Relaxed surfaces of Li11Nb12O36 (P1)

Miller indices refer to the conventional cell with roughly a = 5.3 Å, b = 5.6 Å, c = 26.1 Å, alpha = 87.3°, beta = 89.9°, gamma = 61.9°. A slab's termination, or an adsorbate's site, needn't be the most stable one. Unless it was free, the lattice is the bulk crystal's, which may come from another functional.

A (01-4) slab (33 Li, 36 Nb and 108 O atoms, net moment 2.7 μB), relaxed in r2SCAN with the first 59 atoms held:
177
Lattice="5.1687 0 0 0.0833 33.0615 0 0 0 25.028" pbc="T T F"
O 0.974 0.709 11.14
O 1.564 3.458 11.143
O 0.987 6.209 11.145
O 1.58 8.956 11.146
O 1.627 14.421 11.128
O 1.766 19.93 11.133
O 1.631 25.527 11.124
O 1.042 28.271 11.136
O 1.636 31.018 11.141
O 1.013 11.714 11.163
O 1.009 17.134 11.219
O 1.149 22.803 11.225
Nb 0.273 18.833 11.632
Nb 2.613 15.892 11.705
Nb 0.121 24.202 11.743
Nb 5.134 2.159 11.771
Nb 2.568 4.907 11.771
Nb 5.144 7.658 11.773
Nb 2.579 10.405 11.773
Nb 5.167 13.177 11.789
Nb 2.758 21.492 11.794
Nb 2.66 26.98 11.769
Nb 5.213 29.721 11.764
Nb 2.642 32.469 11.767
O 3.642 17.784 11.945
O 3.608 23.319 12.046
O 3.486 1.322 12.084
O 4.221 4.072 12.083
O 3.499 6.821 12.091
O 4.238 9.57 12.078
O 3.537 12.319 12.108
O 4.293 15.073 12.069
O 4.332 20.584 12.12
O 4.283 26.127 12.077
O 3.557 28.884 12.085
O 4.292 31.635 12.08
Li 0.12 16.326 13.236
O 0.62 2.259 13.538
O 1.915 5.004 13.538
O 0.634 7.765 13.541
O 1.943 10.488 13.547
O 2.011 15.973 13.509
O 0.521 18.68 13.475
O 1.994 21.515 13.521
O 0.692 24.334 13.545
O 1.98 27.071 13.53
O 0.692 29.821 13.534
O 1.987 32.57 13.534
O 0.701 13.228 13.555
Li 2.548 1.614 13.884
Li 5.149 4.361 13.883
Li 2.56 7.125 13.895
Li 5.17 9.835 13.876
Li 2.59 12.62 13.882
Li 0.068 20.911 13.904
Li 2.629 23.684 13.886
Li 5.214 26.416 13.871
Li 2.618 29.179 13.883
Li 5.221 31.925 13.88
O 3.985 23.297 7.235
O 3.94 1.236 7.286
O 3.767 3.992 7.28
O 3.963 6.74 7.288
O 3.804 9.503 7.274
O 4.015 12.251 7.283
O 3.899 15.04 7.281
O 4.142 17.771 7.261
O 3.823 26.042 7.272
O 4.005 28.793 7.283
O 3.835 31.547 7.278
O 3.962 20.545 7.354
O 1.332 20.662 7.658
Nb 5.025 2.58 8.011
Nb 2.673 5.332 8.019
Nb 5.043 8.082 8.012
Nb 2.696 10.831 8.015
Nb 5.083 13.581 7.998
Nb 2.763 16.367 8.021
Nb 5.175 19.134 7.981
Nb 2.734 21.907 7.953
O 1.443 23.498 8.008
Nb 5.087 24.627 7.995
Nb 2.733 27.38 8.01
Nb 5.095 30.135 8.008
Nb 2.743 32.889 8.013
O 1.417 1.477 8.108
O 1.122 4.231 8.133
O 1.441 6.985 8.111
O 1.157 9.735 8.126
O 1.498 12.504 8.097
O 1.253 15.264 8.145
O 1.182 26.265 8.12
O 1.482 29.027 8.107
O 1.191 31.784 8.128
O 1.632 18.027 8.195
O 4.518 13.639 9.745
O 4.594 19.09 9.734
O 3.111 21.926 9.717
O 4.539 24.659 9.747
O 3.317 27.439 9.749
O 4.456 2.625 9.756
O 3.254 5.38 9.759
O 4.472 8.126 9.755
O 3.278 10.895 9.753
O 3.351 16.409 9.78
O 4.525 30.187 9.753
O 3.323 32.94 9.755
Li 2.714 18.602 9.963
Li 0.082 15.712 10.144
Li 2.513 1.974 10.181
Li 0.029 4.726 10.18
Li 2.525 7.477 10.188
Li 0.032 10.23 10.235
Li 2.549 12.932 10.167
Li 2.64 23.979 10.249
Li 0.106 26.769 10.175
Li 2.583 29.534 10.171
Li 0.1 32.287 10.17
O 4.134 0.35 14.89
O 3.564 3.105 14.891
O 4.161 5.847 14.897
O 3.635 8.618 14.947
O 4.216 11.279 14.92
O 3.594 13.998 14.919
O 4.334 16.795 14.904
O 4.213 22.407 14.871
O 3.62 25.156 14.882
O 4.212 27.908 14.883
O 3.631 30.662 14.886
O 3.747 19.689 14.998
Nb 2.837 15.646 15.402
Nb 5.132 1.796 15.58
Nb 2.556 4.553 15.588
Nb 5.15 7.302 15.589
Nb 5.185 12.776 15.601
Nb 0.133 18.332 15.636
Nb 2.689 21.073 15.569
Nb 5.227 23.847 15.57
Nb 2.626 26.598 15.57
Nb 5.211 29.35 15.573
Nb 2.63 32.105 15.579
Nb 2.649 10.143 15.725
O 1.032 14.653 15.662
O 1.686 6.456 15.837
O 1.72 22.996 15.85
O 1.647 0.953 15.857
O 0.882 3.701 15.869
O 0.974 9.176 15.922
O 1.748 11.97 15.913
O 1.754 17.44 15.929
O 1.004 20.165 15.867
O 0.945 25.762 15.861
O 1.724 28.516 15.853
O 0.951 31.264 15.858
Li 2.784 13.406 17.199
O 2.934 15.462 17.215
O 4.511 1.958 17.285
O 3.183 4.711 17.29
O 4.578 7.404 17.314
O 4.603 12.929 17.268
O 4.56 18.405 17.294
O 3.263 21.279 17.29
O 4.587 24.016 17.268
O 3.254 26.769 17.273
O 4.587 29.517 17.277
O 3.257 32.269 17.281
Li 2.856 1.097 17.408
Li 4.836 3.85 17.416
Li 2.879 6.614 17.412
O 3.275 10.041 17.379
Li 4.859 20.335 17.422
Li 2.932 23.154 17.397
Li 4.899 25.898 17.403
Li 2.935 28.652 17.402
Li 4.907 31.403 17.406
Li 4.961 9.287 17.532
Li 2.932 17.414 17.523

A (001) slab (11 Li, 12 Nb and 36 O atoms, net moment 1 μB), relaxed in r2SCAN with the first 38 atoms held:
59
Lattice="5.1687 0 0 2.5717 4.8545 0 0 0 39.7218" pbc="T T F"
O 4.48 2.069 11.614
Li 2.545 2.745 11.889
O 6.123 4.312 12.217
Nb 5.132 0.771 12.818
O 1.616 1.545 13.261
O 3.184 3.822 13.726
Li 5.112 4.5 14
O 4.128 1.214 14.334
Nb 2.53 2.527 14.932
O 6.05 3.302 15.375
O 1.896 0.722 15.843
Li 5.13 1.401 16.119
O 3.538 2.968 16.45
Nb 5.123 4.282 17.05
O 4.202 0.201 17.492
O 5.77 2.479 17.958
Li 2.527 3.157 18.229
O 4.117 4.728 18.567
Nb 5.122 1.182 19.166
O 3.467 1.963 19.605
O 7.058 4.233 20.076
Li 2.552 0.06 20.362
O 0.952 1.624 20.683
Nb 2.569 2.937 21.272
O 4.192 3.719 21.73
O 3.199 1.139 22.172
Li 5.135 1.817 22.454
O 6.709 3.369 22.801
Nb 5.199 4.693 23.425
O 0.946 0.635 23.91
O 4.5 2.922 24.355
Li 2.574 3.603 24.575
O 3.656 0.333 24.832
Nb 5.264 1.609 25.477
O 1.67 2.44 25.966
O 3.027 4.698 26.565
O 4.272 2.098 27.1
Nb 2.779 3.184 27.625
O 1.947 3.355 7.423
Li 5.352 3.922 7.631
O 1.9 0.738 7.679
Nb 2.592 2.256 8.662
O 4.396 2.819 8.955
O 3.275 0.308 9.508
Li 5.101 1.069 9.867
O 1.555 2.537 10.19
Nb 5.132 3.881 10.687
O 3.465 4.642 11.093
Li 5.344 1.062 28.315
O 1.964 1.687 28.708
O 6.603 4.497 28.706
O 3.92 3.8 29.034
Nb 2.656 0.188 29.871
Li 2.657 3.53 30.619
O 3.497 1.647 30.935
O 1.026 0.378 31.136
O 5.908 3.589 31.116
Nb 5.231 1.894 31.762
O 5.101 1.876 33.456
